Computed properties of PdCuPTe2 (Cmc21)

PdCuPTe2 was modelled from PtCuPS2 (Cmc21; itself a constructed crystal) by replacing S by Te, then replacing Pt by Pd.

Method
The geometry is from r2SCAN (VASP, 500 eV cutoff) under symmetry constraints. Single-point runs followed with the hybrid HSE06 (VASP). Values from PBEsol (VASP) and the machine-learned potential MACE-MPA-0 follow a separate relaxation.

Computing times, on virtual CPUs of a shared Intel Xeon server
Method | k-points | One run
r2SCAN (VASP) | 7×5×7 | not given
r2SCAN (GPAW) | 7×5×7 | 6.7 min on 8 CPUs
PBEsol (VASP) | 7×5×7 | not given
mBEEF (VASP) | 7×5×7 | not given
HSE06 (VASP) | 8×6×8 | not given
MACE-MPA-0 | n/a | under 1 s on 1 CPU
PBEsol+DMFT (w2dynamics) | 10×6×10 | not given
One run is the wall time to compute the 10-atom cell from scratch, at fixed geometry with those k-points, plus any analysis of its bands, orbitals and charges, which differs between methods. HSE06 (VASP) takes its exact exchange from every second k-point along each axis. DMFT's k-points and times are for primitive cells, which can have fewer atoms, and one run covers its bands and all the iterations of its loop.

The formation energy's elemental references include orthorhombic P. HSE06 tends to make a metal's bands too wide and its moments too large, so a GGA is often nearer to measurement. The density of states is a broadened average over interpolated bands, and can be 20% or more from the value at the Fermi level itself.

Structure
{"space_group": "Cmc21 (No. 36)", "abc_angstrom": [4.003, 17.347, 6.308], "angles": [90, 90, 90], "sites": [["P", "4a", 0, 0.738, 0.1058], ["Te", "4a", 0, 0.089, 0.3716], ["Te", "4a", 0, 0.3769, 0.3614], ["Cu", "4a", 0, 0.0493, 0.99], ["Pd", "4a", 0, 0.6893, 0.4785]]}

Properties
Formation energy (eV/atom): r2SCAN gives −0.167, PBEsol gives −0.157, MACE-MPA-0 gives −0.144
Volume per atom (Å³): r2SCAN gives 21.90, PBEsol gives 21.26, MACE-MPA-0 gives 22.59
Density of states at E_F (states/eV per atom): r2SCAN gives 0.33, HSE06 gives 0.20, PBEsol gives 0.36

It has no band gap in r2SCAN. It has none in HSE06 either. Dynamical mean-field theory (PBEsol+DMFT in w2dynamics; U = 5.1 eV and J = 0.7 eV on Pd d; a static U of 2 eV on P p and 2 eV on Te p) describes the paramagnet at 600 K. Such results depend on U and J, and some true Mott insulators stay metals. The paramagnet is a Fermi liquid. It has a mass enhancement of 1.0 and no large unscreened d moment.

Stability
At 0 K, MACE-MPA-0 finds almost no stiffness against one strain.